Relaxed structures from a DFT study of interstitial H in amorphous In-Ga-Zn oxide (In:Ga:Zn = 5:1:6)

They can include metastable forms and reference structures, such as a clean host or a free molecule. Learned potentials proposed many of the starting structures, and made any amorphous part.

A periodic cell (Ga6HIn30O90Zn36, charge +1), relaxed in r2SCAN:
163
Lattice="12.7285 0 0 0 12.7285 0 0 0 12.7285" pbc="T T T"
O 7.321 12.597 0.041
O 8.172 2.976 0.053
O 5.242 7.239 0.208
O 0.166 5.374 0.321
Ga 12.462 7.206 0.278
O 11.744 2.343 0.436
Zn 11.31 4.272 0.438
In 4.906 5.16 0.41
O 8.307 5.893 0.403
In 7.022 10.43 0.448
Zn 3.989 1.129 0.948
Zn 9.216 7.439 1.031
O 2.798 5.588 1.125
O 3.312 9.007 1.124
O 11.964 10.005 1.087
O 2.136 1.134 1.332
O 8.987 10.508 1.347
O 9.726 0.855 1.549
In 10.737 11.703 1.478
Zn 1.3 12.024 1.466
O 5.741 1.494 1.691
In 8.26 4.314 1.831
Zn 5.11 8.418 1.799
O 0.512 7.678 1.906
In 7.711 0.692 2.084
O 10.315 4.048 2.088
O 6.046 4.606 2.104
O 12.383 0.136 2.3
In 1.06 5.54 2.332
O 6.246 9.861 2.261
Zn 1.89 8.971 2.442
In 11.283 2.089 2.537
O 10.015 7.961 2.71
Zn 11.797 8.914 2.807
O 0.326 3.37 2.918
Zn 8.891 9.63 3.045
O 1.505 10.826 3.003
O 7.861 2.632 3.108
In 1.878 2.016 3.277
O 5.137 7.201 3.334
In 5.703 2.811 3.416
Ga 6.289 5.818 3.535
O 8.119 5.774 3.507
O 3.633 3.029 3.589
O 10.632 10.878 3.632
O 12.126 6.099 3.704
O 7.793 12.176 3.666
O 4.596 12.143 3.874
Zn 12.668 11.916 4.009
In 10.08 6.28 4.118
O 1.857 5.577 4.248
In 6.317 10.763 4.207
O 2.339 8.434 4.302
O 10.51 1.419 4.439
In 3.014 10.997 4.43
Zn 9.513 12.468 4.44
Zn 9.196 2.918 4.531
O 1.628 0.383 4.575
Ga 4.047 7.847 4.681
O 5.532 4.665 4.81
Zn 0.757 7.248 4.814
O 12.404 8.951 4.839
O 8.09 9.525 4.777
In 12.65 4.385 4.888
O 4.677 9.553 4.993
O 10.58 4.325 5.134
In 3.297 4.451 5.134
O 5.994 1.752 5.168
O 1.463 3.036 5.469
Zn 4.854 0.321 5.571
In 10.532 9.895 5.594
O 10.03 7.654 5.82
O 12.249 11.566 5.881
O 4.051 6.595 6.037
Ga 1.648 1.319 6.177
O 8.288 3.461 6.161
Zn 8.136 8.248 6.228
O 5.997 11.548 6.292
O 9.574 11.741 6.308
O 0.207 5.993 6.445
In 0.748 9.991 6.476
O 2.661 11.004 6.544
Ga 7.014 2.253 6.564
O 3.42 1.072 6.841
In 5.775 5.275 6.792
Zn 4.753 10.207 6.95
Zn 10.069 3.69 6.952
In 11.181 0.296 7.096
O 7.396 6.636 7.088
O 3.202 4.311 7.273
In 11.431 7.151 7.351
In 7.758 11.543 7.446
O 0.426 1.083 7.505
Zn 3.11 7.562 7.474
O 7.641 0.892 7.634
O 5.87 3.287 7.603
O 11.483 9.317 7.553
Zn 1.396 5.072 7.66
O 1.46 8.566 7.699
O 7.887 9.481 7.744
Zn 4.052 2.606 7.808
O 10.42 2.073 7.972
O 10.347 5.358 8.005
O 4.611 8.653 8.01
Zn 3.191 12.208 8.08
Zn 6.249 7.669 8.376
Zn 8.441 5.672 8.468
O 5.529 5.793 8.796
O 0.441 3.902 8.926
O 2.207 6.436 8.89
O 11.005 11.924 8.89
O 4.651 11.322 8.994
In 8.639 1.848 9.175
Ga 11.298 10.161 9.209
In 0.756 1.934 9.417
O 8.145 3.889 9.38
In 3.706 5.168 9.475
O 11.972 7.025 9.503
O 2.347 0.43 9.564
Zn 6.162 3.642 9.65
O 4.151 3.116 9.738
In 11.564 4.905 9.661
Zn 8.074 9.545 9.704
In 1.249 8.191 9.756
O 7.696 11.525 9.835
Zn 4.717 9.477 9.876
O 6.461 8.51 10.105
O 9.975 9.347 10.217
O 0.213 10.145 10.209
O 6.669 1.609 10.297
O 8.636 6.525 10.255
In 5.777 12.264 10.477
Zn 10.301 7.439 10.561
Zn 1.305 11.865 10.621
Zn 11.139 12.709 10.637
Zn 3.309 1.673 10.787
O 3.114 8.912 10.804
O 9.611 1.186 10.859
O 0.114 0.691 10.987
O 10.582 4.381 11.348
O 1.778 2.826 11.418
In 8.484 4.625 11.377
O 6.319 4.966 11.416
O 3.355 5.604 11.433
Zn 8.681 12.233 11.392
In 6.93 7.126 11.597
H 4.264 3.307 11.743
O 4.515 0.625 11.842
O 5.367 10.589 11.829
O 0.968 7.959 11.885
O 10.413 11.534 12.023
In 6.375 1.905 12.339
Zn 1.934 4.541 12.29
Zn 9.966 9.626 12.349
Zn 0.343 9.875 12.267
In 3.064 7.459 12.408
Zn 3.532 10.363 12.351
O 1.79 11.247 12.442
O 10.789 7.669 12.47
O 8.088 8.674 12.496
Zn 0.722 1.719 12.628
Zn 9.898 1.937 12.597
O 4.536 3.138 12.664

A periodic cell (Ga6HIn30O90Zn36, charge +1), relaxed in HSE06:
163
Lattice="12.7285 0 0 0 12.7285 0 0 0 12.7285" pbc="T T T"
O 8.158 2.982 0.041
O 7.32 12.595 0.066
O 5.244 7.23 0.205
O 0.163 5.373 0.34
Ga 12.466 7.201 0.276
O 11.733 2.321 0.429
Zn 11.318 4.252 0.433
In 4.921 5.163 0.404
O 8.32 5.882 0.41
In 7.019 10.435 0.459
Zn 3.993 1.092 0.954
Zn 9.218 7.438 1.03
O 2.803 5.578 1.124
O 3.298 8.982 1.114
O 11.998 10.032 1.11
O 2.138 1.118 1.35
O 8.983 10.484 1.362
O 9.712 0.831 1.544
In 10.718 11.683 1.48
Zn 1.281 12.003 1.477
O 5.738 1.503 1.691
In 8.262 4.308 1.825
Zn 5.103 8.41 1.798
O 0.509 7.677 1.902
In 7.706 0.697 2.099
O 10.302 4 2.071
O 6.045 4.614 2.105
O 6.165 9.916 2.227
O 12.358 0.108 2.303
In 1.066 5.554 2.326
In 11.278 2.064 2.52
Zn 1.901 8.964 2.461
O 10.015 7.947 2.721
Zn 11.791 8.902 2.798
O 0.318 3.346 2.914
O 1.527 10.825 3.031
O 7.845 2.637 3.095
Zn 8.905 9.623 3.08
In 1.88 2.027 3.274
In 5.7 2.819 3.412
O 5.177 7.22 3.351
Ga 6.303 5.817 3.536
O 8.133 5.756 3.509
O 3.635 3.017 3.607
O 12.121 6.095 3.697
O 10.611 10.845 3.663
O 7.781 12.179 3.669
O 4.607 12.185 3.877
Zn 12.676 11.919 4.02
In 10.082 6.287 4.133
O 1.839 5.526 4.236
In 6.292 10.766 4.183
O 2.33 8.353 4.282
O 10.492 1.415 4.4
In 3.02 11.076 4.429
Zn 9.507 12.456 4.449
Zn 9.203 2.928 4.509
O 1.626 0.404 4.576
Ga 4.049 7.854 4.67
O 7.975 9.487 4.735
O 5.523 4.683 4.809
Zn 0.753 7.225 4.816
In 12.649 4.38 4.862
O 12.431 8.956 4.861
O 4.617 9.588 4.955
O 10.595 4.334 5.135
In 3.293 4.445 5.127
O 6 1.788 5.172
O 1.446 3.043 5.476
Zn 4.887 0.343 5.58
In 10.598 9.904 5.625
O 10.034 7.678 5.82
O 12.266 11.552 5.9
O 4.057 6.614 6.033
Ga 1.647 1.336 6.179
O 8.313 3.446 6.152
Zn 8.128 8.268 6.221
O 5.99 11.545 6.286
O 9.587 11.725 6.318
O 0.199 5.996 6.447
In 0.781 9.979 6.476
O 2.66 11.029 6.53
Ga 7.024 2.272 6.566
O 3.419 1.092 6.844
In 5.757 5.301 6.784
Zn 10.083 3.671 6.947
Zn 4.721 10.212 6.917
In 11.193 0.269 7.129
O 7.39 6.638 7.095
O 3.201 4.322 7.25
In 11.421 7.134 7.349
In 7.749 11.554 7.423
O 0.427 1.087 7.507
Zn 3.129 7.563 7.489
O 7.63 0.896 7.634
O 5.885 3.317 7.595
O 11.509 9.292 7.566
Zn 1.385 5.057 7.662
O 1.509 8.612 7.737
O 7.904 9.51 7.731
Zn 4.066 2.635 7.797
O 10.403 2.037 7.963
O 10.348 5.346 8.005
O 4.627 8.672 8
Zn 3.198 12.238 8.087
Zn 6.246 7.67 8.383
Zn 8.442 5.664 8.472
O 5.501 5.805 8.779
O 0.424 3.884 8.937
O 2.202 6.429 8.886
O 11.034 11.899 8.903
O 4.639 11.343 9.012
In 8.631 1.839 9.177
Ga 11.316 10.137 9.218
In 0.755 1.924 9.419
O 8.151 3.875 9.394
In 3.702 5.182 9.482
O 11.965 7.009 9.495
O 2.343 0.45 9.575
Zn 6.169 3.65 9.643
O 4.156 3.142 9.734
In 11.56 4.902 9.658
Zn 8.07 9.565 9.685
In 1.258 8.186 9.762
O 7.684 11.536 9.839
Zn 4.718 9.486 9.866
O 6.468 8.511 10.105
O 9.974 9.34 10.209
O 0.22 10.131 10.222
O 6.667 1.599 10.31
O 8.636 6.52 10.259
In 5.771 12.264 10.483
Zn 10.301 7.437 10.568
Zn 1.308 11.871 10.635
Zn 11.129 12.695 10.648
Zn 3.315 1.699 10.799
O 3.124 8.892 10.806
O 9.606 1.182 10.853
O 0.105 0.69 10.974
O 10.58 4.405 11.342
O 1.772 2.824 11.427
In 8.483 4.633 11.381
O 6.331 5.004 11.407
O 3.353 5.61 11.431
Zn 8.663 12.247 11.396
In 6.931 7.135 11.593
H 4.345 3.341 11.686
O 4.52 0.634 11.845
O 5.375 10.603 11.832
O 0.973 7.942 11.88
O 10.391 11.525 12.032
In 6.377 1.893 12.346
Zn 1.951 4.535 12.299
Zn 9.935 9.624 12.332
Zn 0.359 9.864 12.276
In 3.069 7.449 12.405
Zn 3.539 10.338 12.354
O 1.799 11.244 12.447
O 10.798 7.687 12.477
O 8.072 8.673 12.507
Zn 0.716 1.711 12.623
Zn 9.875 1.927 12.604
O 4.575 3.162 12.613

A periodic cell (Ga6HIn30O90Zn36, charge +1), relaxed in r2SCAN:
163
Lattice="12.7285 0 0 0 12.7285 0 0 0 12.7285" pbc="T T T"
O 7.332 12.615 0.006
In 4.809 4.971 0.312
O 0.071 5.441 0.324
O 8.274 5.908 0.339
O 5.202 7.111 0.298
Ga 12.422 7.297 0.288
O 11.71 2.396 0.414
Zn 11.233 4.319 0.394
In 7.022 10.477 0.486
Zn 3.982 1.202 0.934
Zn 9.204 7.438 1.024
O 2.736 5.552 1.15
O 12.111 10.101 1.099
O 3.347 8.983 1.212
O 2.099 1.113 1.317
O 8.999 10.542 1.35
O 9.727 0.861 1.501
In 10.759 11.705 1.463
Zn 1.257 11.979 1.48
O 5.78 1.38 1.733
In 8.233 4.324 1.774
Zn 5.16 8.388 1.819
O 0.476 7.707 1.933
In 7.751 0.646 2.115
O 10.285 4.108 2.075
O 6.017 4.57 2.059
O 12.373 0.174 2.326
In 0.984 5.552 2.312
O 6.31 9.826 2.305
In 11.246 2.124 2.517
Zn 1.861 9 2.469
O 10.005 7.974 2.692
Zn 11.785 8.971 2.807
O 0.307 3.357 2.902
Zn 8.855 9.635 3.032
O 7.866 2.642 3.086
O 1.507 10.839 3.054
In 1.825 1.959 3.251
In 5.705 2.772 3.388
O 5.166 7.226 3.379
O 3.628 2.923 3.534
O 8.092 5.741 3.478
Ga 6.251 5.785 3.494
O 10.657 10.87 3.633
O 12.102 6.093 3.708
O 7.828 12.133 3.699
O 4.645 12.17 3.915
Zn 12.631 11.881 4.002
In 10.06 6.263 4.069
O 1.835 5.544 4.21
In 6.322 10.751 4.249
O 2.287 8.428 4.324
O 10.455 1.447 4.398
Zn 9.158 2.956 4.512
In 2.999 11.121 4.477
Zn 9.547 12.467 4.484
O 1.653 0.342 4.591
Ga 4.017 7.909 4.65
O 5.482 4.661 4.783
Zn 0.731 7.236 4.806
O 12.354 8.927 4.842
O 8.146 9.502 4.816
In 12.688 4.382 4.866
In 3.271 4.372 5.018
O 4.645 9.6 5.021
O 10.618 4.253 5.081
O 6.088 1.788 5.18
O 1.456 2.982 5.446
Zn 4.942 0.354 5.598
In 10.457 9.826 5.587
O 9.999 7.549 5.807
O 12.268 11.533 5.88
O 3.975 6.682 6.003
Ga 1.681 1.285 6.187
O 8.42 3.455 6.302
Zn 8.12 8.18 6.262
O 6.013 11.536 6.333
O 9.592 11.726 6.338
O 0.245 5.953 6.438
In 0.724 9.951 6.465
Ga 7.025 2.319 6.616
O 2.648 10.997 6.604
O 3.479 1.091 6.801
Zn 10.441 3.43 6.828
In 5.562 5.398 6.762
O 7.459 6.449 6.999
Zn 4.692 10.256 6.987
O 3.269 4.362 7.132
In 11.279 0.148 7.189
In 11.423 7.08 7.33
Zn 2.879 7.476 7.367
O 11.375 9.259 7.519
In 7.776 11.535 7.464
O 0.514 0.989 7.551
O 5.89 3.417 7.59
O 7.604 0.913 7.666
Zn 8.486 4.941 7.723
Zn 1.448 4.999 7.658
O 1.307 8.487 7.699
O 7.906 9.449 7.745
Zn 4.034 2.658 7.769
O 10.424 5.171 7.888
O 10.512 1.94 7.971
O 4.375 8.659 8.027
H 5.005 7.913 8.074
Zn 3.162 12.265 8.123
O 5.377 6.221 8.643
O 0.414 3.823 8.833
Zn 7.118 7.128 8.841
O 2.176 6.384 8.913
O 4.594 11.259 9.019
O 10.965 11.838 8.968
In 8.733 1.749 9.167
Ga 11.213 10.044 9.206
O 8.138 3.762 9.315
O 2.622 0.751 9.528
In 0.882 1.922 9.454
O 11.881 6.94 9.487
O 4.163 3.287 9.61
In 11.559 4.831 9.614
In 3.825 5.332 9.572
Zn 6.157 3.45 9.664
Zn 7.97 9.602 9.713
In 1.213 8.135 9.799
O 7.631 11.565 9.823
Zn 4.728 9.414 9.919
O 6.437 8.456 10.114
O 8.491 6.567 10.197
O 9.839 9.303 10.215
O 0.038 9.871 10.2
O 6.574 1.56 10.38
Zn 10.221 7.393 10.522
In 5.667 12.277 10.522
Zn 11.359 12.604 10.694
O 9.734 1.118 10.825
O 3.15 8.839 10.865
O 0.322 0.634 11.043
Zn 3.525 2.225 11.068
Zn 2.216 12.484 11.128
In 8.423 4.67 11.243
O 10.517 4.436 11.301
O 6.248 4.952 11.289
Zn 8.713 12.225 11.349
O 1.694 2.944 11.433
O 3.313 5.613 11.487
In 6.872 7.146 11.74
O 4.111 0.426 11.801
O 0.995 7.941 11.929
O 5.391 10.568 11.857
O 10.431 11.502 12.014
Zn 0.306 9.994 12.119
Zn 1.81 4.627 12.299
Zn 9.902 9.62 12.286
In 6.416 1.947 12.423
O 10.745 7.719 12.444
Zn 3.568 10.266 12.406
Zn 9.895 1.94 12.545
In 3.033 7.433 12.517
O 1.855 11.206 12.494
O 8.038 8.692 12.567
Zn 0.707 1.779 12.664
O 4.547 2.941 12.661
O 8.204 3.026 12.706

A periodic cell (Ga6HIn30O90Zn36, charge +1), relaxed in HSE06:
163
Lattice="12.7285 0 0 0 12.7285 0 0 0 12.7285" pbc="T T T"
O 7.333 12.615 0.028
In 4.828 4.973 0.304
O 0.069 5.436 0.341
O 8.276 5.902 0.345
O 5.212 7.103 0.298
Ga 12.43 7.289 0.284
O 11.697 2.379 0.406
Zn 11.236 4.303 0.385
In 7.027 10.484 0.497
Zn 3.976 1.214 0.923
Zn 9.21 7.437 1.02
O 2.733 5.561 1.148
O 12.088 10.093 1.091
O 3.345 8.965 1.204
O 2.092 1.118 1.33
O 8.998 10.532 1.362
O 9.714 0.847 1.498
In 10.744 11.696 1.455
Zn 1.261 11.982 1.493
O 5.781 1.392 1.734
In 8.233 4.322 1.772
Zn 5.158 8.381 1.824
O 0.473 7.71 1.928
In 7.747 0.657 2.127
O 10.271 4.069 2.057
O 6.017 4.578 2.062
O 12.35 0.145 2.317
In 0.988 5.569 2.308
O 6.269 9.858 2.289
In 11.241 2.105 2.5
Zn 1.876 8.99 2.48
O 9.998 7.962 2.701
Zn 11.774 8.961 2.799
O 0.296 3.34 2.899
O 7.851 2.651 3.078
Zn 8.872 9.637 3.055
O 1.524 10.835 3.067
In 1.824 1.975 3.25
In 5.702 2.78 3.383
O 5.202 7.242 3.399
O 3.629 2.916 3.544
O 8.103 5.726 3.484
Ga 6.261 5.784 3.498
O 12.097 6.09 3.699
O 10.651 10.848 3.656
O 7.817 12.141 3.698
O 4.65 12.181 3.922
Zn 12.631 11.87 4.002
In 10.061 6.271 4.079
O 1.823 5.514 4.199
In 6.314 10.753 4.238
O 2.293 8.381 4.31
O 10.438 1.446 4.363
Zn 9.164 2.966 4.492
In 3.003 11.159 4.473
Zn 9.542 12.456 4.49
O 1.644 0.362 4.579
Ga 4.027 7.916 4.65
In 12.685 4.381 4.842
O 5.468 4.676 4.782
Zn 0.728 7.225 4.807
O 8.107 9.5 4.81
O 12.368 8.929 4.859
In 3.265 4.366 5.007
O 4.623 9.62 5.002
O 10.629 4.258 5.078
O 6.088 1.813 5.179
O 1.44 2.989 5.443
Zn 4.959 0.368 5.597
In 10.487 9.828 5.606
O 9.997 7.557 5.808
O 12.283 11.52 5.893
O 3.991 6.707 6.011
Ga 1.678 1.296 6.179
O 8.433 3.442 6.299
Zn 8.112 8.192 6.271
O 6.019 11.54 6.33
O 9.604 11.717 6.348
O 0.235 5.958 6.437
In 0.74 9.939 6.465
Ga 7.029 2.325 6.615
O 2.643 11.014 6.581
O 3.474 1.104 6.794
Zn 10.446 3.419 6.819
In 5.549 5.409 6.757
O 7.446 6.447 7.017
Zn 4.677 10.271 6.966
O 3.261 4.371 7.103
In 11.3 0.121 7.206
In 11.405 7.06 7.327
Zn 2.911 7.488 7.396
O 0.515 1.001 7.545
O 11.387 9.233 7.525
In 7.776 11.542 7.453
O 5.901 3.433 7.58
O 7.608 0.919 7.668
Zn 8.48 4.925 7.708
Zn 1.438 4.998 7.663
O 1.359 8.532 7.731
O 7.919 9.474 7.742
Zn 4.039 2.682 7.752
O 10.513 1.911 7.945
O 10.42 5.154 7.885
O 4.408 8.679 8.027
H 5.035 7.94 8.057
Zn 3.166 12.288 8.122
O 5.352 6.219 8.633
O 0.404 3.82 8.853
O 2.18 6.381 8.917
Zn 7.1 7.091 8.871
O 4.578 11.275 9.034
O 11.006 11.813 8.971
In 8.756 1.757 9.145
Ga 11.223 10.019 9.211
O 8.139 3.748 9.323
In 0.882 1.922 9.45
O 2.612 0.77 9.527
O 11.864 6.923 9.47
O 4.163 3.308 9.597
In 11.547 4.829 9.608
In 3.826 5.341 9.585
Zn 6.159 3.431 9.662
Zn 7.967 9.607 9.703
In 1.224 8.134 9.803
O 7.614 11.567 9.82
Zn 4.735 9.418 9.922
O 6.444 8.445 10.126
O 8.487 6.557 10.213
O 9.84 9.297 10.213
O 0.034 9.836 10.216
O 6.545 1.548 10.401
Zn 10.217 7.392 10.53
In 5.656 12.277 10.526
Zn 11.348 12.6 10.699
O 9.719 1.121 10.81
O 3.159 8.827 10.872
O 0.314 0.644 11.028
Zn 3.533 2.239 11.059
Zn 2.212 12.501 11.135
In 8.418 4.667 11.247
O 10.51 4.442 11.288
O 6.257 4.968 11.29
Zn 8.691 12.238 11.342
O 1.701 2.948 11.441
O 3.328 5.614 11.495
O 4.098 0.434 11.798
In 6.883 7.151 11.755
O 1.007 7.914 11.924
O 5.399 10.586 11.864
O 10.409 11.509 12.016
Zn 0.332 9.982 12.131
Zn 1.819 4.632 12.306
Zn 9.906 9.62 12.285
In 6.417 1.939 12.432
O 10.754 7.714 12.449
Zn 3.574 10.257 12.412
Zn 9.874 1.928 12.545
In 3.044 7.425 12.516
O 1.86 11.209 12.5
O 8.035 8.698 12.579
Zn 0.7 1.787 12.654
O 4.565 2.95 12.655
O 8.189 3.029 12.701

A periodic cell (Ga6HIn30O90Zn36, charge -1), relaxed in r2SCAN:
163
Lattice="12.7285 0 0 0 12.7285 0 0 0 12.7285" pbc="T T T"
O 7.315 12.594 0.025
O 8.194 2.948 0.062
O 5.215 7.103 0.24
In 4.818 4.966 0.286
O 0.083 5.43 0.336
Ga 12.445 7.287 0.294
O 8.305 5.862 0.406
O 11.723 2.358 0.464
Zn 11.264 4.29 0.485
In 7.011 10.436 0.451
Zn 3.968 1.172 0.944
Zn 9.193 7.441 0.989
O 2.739 5.548 1.083
O 3.334 8.951 1.141
O 12.068 10.055 1.084
O 8.998 10.487 1.304
O 2.101 1.189 1.39
O 9.717 0.836 1.533
In 10.75 11.685 1.461
Zn 1.307 12.06 1.515
O 5.738 1.38 1.758
In 8.221 4.305 1.82
Zn 5.135 8.347 1.781
O 0.47 7.684 1.953
In 7.72 0.666 2.102
O 10.273 4.05 2.134
O 5.99 4.562 2.077
O 12.346 0.143 2.314
In 1.016 5.538 2.339
O 6.239 9.82 2.251
Zn 1.839 9.003 2.366
In 11.254 2.079 2.551
O 10 7.975 2.66
Zn 11.781 8.973 2.803
O 0.275 3.406 2.921
Zn 8.859 9.636 3.027
O 1.49 10.84 3.014
O 7.83 2.632 3.103
In 1.856 2.106 3.334
O 5.102 7.161 3.328
In 5.661 2.791 3.412
O 8.072 5.746 3.511
Ga 6.238 5.776 3.506
O 10.612 10.831 3.606
O 7.818 12.093 3.634
O 3.619 3.074 3.738
O 12.078 6.09 3.711
O 4.514 12.013 3.862
Zn 12.719 11.947 4.022
In 10.039 6.3 4.059
O 2.373 8.512 4.239
In 6.287 10.74 4.212
O 1.811 5.598 4.259
O 10.417 1.433 4.427
In 3.008 10.768 4.449
Zn 9.147 2.968 4.506
Zn 9.513 12.436 4.454
O 1.541 0.45 4.567
Ga 4.032 7.811 4.679
O 8.023 9.506 4.736
O 5.563 4.652 4.847
Zn 0.729 7.27 4.823
O 12.457 8.987 4.831
In 12.575 4.417 4.926
O 6.053 1.558 5.043
O 4.734 9.47 5.066
O 10.476 4.333 5.153
In 3.319 4.583 5.253
Zn 4.71 0.29 5.497
O 1.344 3.058 5.494
In 10.565 9.873 5.565
O 10.036 7.696 5.695
O 12.22 11.584 5.868
O 3.874 6.582 6.001
Ga 1.559 1.341 6.185
O 8.102 3.438 6.175
Zn 8.157 8.267 6.198
O 5.953 11.569 6.293
O 9.552 11.675 6.305
Ga 6.974 1.99 6.519
O 0.113 6.046 6.472
O 2.637 10.991 6.544
In 0.703 10.027 6.558
In 6.421 4.853 6.745
O 3.36 1.062 6.754
Zn 9.97 3.631 6.961
O 7.485 6.619 7.021
Zn 4.78 10.186 7.002
In 11.162 0.235 7.152
O 3.048 4.25 7.33
In 11.277 7.138 7.415
Zn 3.022 7.567 7.426
In 7.725 11.47 7.445
O 5.823 2.998 7.548
O 11.482 9.361 7.527
O 0.407 1.029 7.562
O 7.687 0.788 7.668
Zn 1.287 5.085 7.688
O 7.741 9.437 7.718
Zn 3.945 2.549 7.829
O 1.447 8.608 7.752
O 10.32 1.995 7.898
O 10.379 5.159 8.048
O 4.576 8.584 7.993
Zn 3.156 12.223 8.063
Zn 6.144 7.493 8.277
H 9.664 7.606 8.324
Zn 8.7 6.111 8.499
O 5.628 5.593 8.596
O 0.417 3.844 8.932
O 2.175 6.439 8.883
O 4.585 11.267 9.003
O 10.96 11.901 8.952
In 8.629 1.798 9.212
Ga 11.212 10.115 9.219
In 3.748 5.215 9.335
O 8.103 3.802 9.383
O 2.583 0.695 9.481
In 0.882 1.921 9.453
Zn 6.15 3.629 9.626
O 11.995 6.908 9.585
O 4.204 3.204 9.651
In 11.562 4.819 9.727
Zn 7.956 9.468 9.683
In 1.193 8.148 9.794
Zn 4.7 9.397 9.847
O 7.614 11.46 9.858
O 6.399 8.34 10.047
O 9.843 9.357 10.231
O 0.023 9.901 10.227
O 6.588 1.503 10.382
O 8.645 6.482 10.396
Zn 10.325 7.465 10.531
In 5.671 12.252 10.511
Zn 11.334 12.654 10.691
O 9.694 1.12 10.834
O 3.129 8.881 10.828
O 0.313 0.648 11.057
Zn 3.526 2.218 11.106
Zn 2.196 12.473 11.105
In 8.467 4.571 11.347
O 3.363 5.588 11.348
Zn 8.693 12.201 11.331
O 1.701 2.933 11.447
O 10.551 4.264 11.388
O 6.309 4.903 11.405
In 6.89 7.065 11.637
O 4.084 0.411 11.805
O 5.377 10.55 11.827
O 1.016 7.954 11.945
O 10.436 11.531 12.017
Zn 0.31 10.008 12.139
Zn 1.842 4.654 12.234
Zn 9.903 9.632 12.297
In 6.391 1.932 12.405
In 3.081 7.408 12.405
Zn 3.555 10.268 12.38
O 10.772 7.732 12.461
O 8.013 8.65 12.505
O 1.849 11.237 12.519
Zn 9.915 1.907 12.565
Zn 0.719 1.788 12.685
O 4.535 2.926 12.694

A periodic cell (Ga6HIn30O90Zn36, charge -1), relaxed in HSE06:
163
Lattice="12.7285 0 0 0 12.7285 0 0 0 12.7285" pbc="T T T"
O 8.179 2.95 0.056
O 7.318 12.59 0.06
O 5.221 7.093 0.232
In 4.837 4.966 0.273
Ga 12.452 7.279 0.294
O 0.082 5.426 0.355
O 8.313 5.848 0.409
O 11.711 2.34 0.461
Zn 11.268 4.273 0.483
In 7.011 10.438 0.461
Zn 3.966 1.184 0.928
Zn 9.196 7.434 0.983
O 2.742 5.546 1.075
O 3.327 8.928 1.127
O 12.059 10.053 1.083
O 8.995 10.472 1.313
O 2.099 1.202 1.4
O 9.703 0.818 1.537
In 10.736 11.672 1.461
Zn 1.313 12.068 1.53
O 5.734 1.388 1.764
In 8.221 4.298 1.815
Zn 5.128 8.336 1.777
O 0.467 7.685 1.953
In 7.712 0.673 2.123
O 10.259 4.004 2.122
O 5.99 4.566 2.079
O 6.187 9.849 2.229
O 12.325 0.119 2.31
In 1.02 5.546 2.332
Zn 1.84 9.008 2.36
In 11.25 2.058 2.538
O 9.995 7.958 2.665
Zn 11.764 8.966 2.792
O 0.269 3.407 2.919
Zn 8.871 9.625 3.048
O 1.51 10.85 3.03
O 7.811 2.64 3.098
In 1.86 2.14 3.325
O 5.135 7.168 3.337
In 5.652 2.801 3.409
O 8.087 5.733 3.51
Ga 6.253 5.771 3.507
O 10.596 10.795 3.624
O 7.804 12.104 3.646
O 3.615 3.095 3.749
O 12.067 6.09 3.704
O 4.504 11.99 3.876
Zn 0.021 11.967 4.034
In 10.037 6.313 4.075
O 1.806 5.603 4.239
O 2.401 8.515 4.216
In 6.277 10.735 4.198
O 10.4 1.434 4.395
Zn 9.151 2.983 4.486
In 3.027 10.726 4.453
Zn 9.514 12.424 4.456
O 1.503 0.521 4.56
Ga 4.048 7.807 4.673
O 7.954 9.477 4.707
Zn 0.731 7.265 4.813
In 12.564 4.428 4.907
O 5.563 4.673 4.855
O 12.491 8.991 4.852
O 6.03 1.586 5.049
O 4.741 9.461 5.079
O 10.48 4.343 5.156
In 3.306 4.601 5.253
Zn 4.71 0.289 5.49
O 1.331 3.107 5.51
In 10.618 9.881 5.582
O 10.042 7.722 5.693
O 12.232 11.579 5.881
O 3.839 6.591 5.989
Ga 1.55 1.385 6.182
O 8.103 3.436 6.167
Zn 8.155 8.284 6.197
O 5.958 11.572 6.288
O 9.569 11.662 6.31
Ga 6.976 1.996 6.513
O 0.106 6.048 6.473
O 2.624 11 6.521
In 0.72 10.023 6.569
O 3.347 1.076 6.747
In 6.433 4.853 6.739
Zn 9.967 3.618 6.961
O 7.483 6.62 7.029
Zn 4.801 10.184 7.005
In 11.175 0.22 7.172
O 3.049 4.257 7.321
In 11.279 7.133 7.412
Zn 3.027 7.574 7.44
In 7.73 11.479 7.418
O 5.842 3.01 7.546
O 11.505 9.349 7.535
O 0.398 1.061 7.553
O 7.677 0.786 7.661
Zn 1.274 5.066 7.693
O 7.749 9.463 7.711
Zn 3.964 2.566 7.809
O 1.476 8.644 7.789
O 10.293 1.963 7.884
O 10.377 5.15 8.047
O 4.589 8.581 7.995
Zn 3.152 12.234 8.052
Zn 6.14 7.477 8.293
H 9.683 7.629 8.312
Zn 8.719 6.134 8.494
O 5.61 5.583 8.579
O 2.171 6.432 8.881
O 0.402 3.834 8.955
O 4.574 11.27 9.003
O 11.002 11.885 8.956
In 8.614 1.779 9.212
Ga 11.226 10.099 9.226
In 3.737 5.211 9.328
O 8.103 3.766 9.416
O 2.566 0.697 9.473
In 0.88 1.916 9.452
O 4.213 3.215 9.64
Zn 6.151 3.664 9.624
O 11.991 6.893 9.579
In 11.549 4.817 9.721
Zn 7.954 9.485 9.672
In 1.192 8.136 9.801
Zn 4.698 9.392 9.844
O 7.608 11.464 9.864
O 6.408 8.336 10.05
O 9.846 9.354 10.227
O 0.021 9.869 10.244
O 6.582 1.463 10.403
O 8.649 6.475 10.395
Zn 10.328 7.466 10.538
In 5.662 12.241 10.504
Zn 11.322 12.651 10.701
O 9.682 1.118 10.831
O 3.135 8.865 10.835
O 0.306 0.657 11.047
Zn 3.542 2.228 11.096
Zn 2.192 12.486 11.111
O 3.372 5.584 11.34
Zn 8.674 12.211 11.342
O 10.55 4.284 11.384
In 8.469 4.573 11.35
O 6.321 4.934 11.4
O 1.714 2.93 11.452
In 6.9 7.071 11.636
O 4.074 0.416 11.797
O 5.384 10.566 11.832
O 1.026 7.926 11.942
O 10.42 11.531 12.026
Zn 1.854 4.653 12.234
Zn 0.333 9.999 12.151
Zn 9.903 9.63 12.297
In 6.401 1.909 12.412
In 3.091 7.394 12.398
Zn 3.56 10.254 12.383
O 10.782 7.73 12.467
O 8.005 8.649 12.514
O 1.857 11.24 12.527
Zn 9.892 1.894 12.575
Zn 0.713 1.797 12.676
O 4.568 2.932 12.68
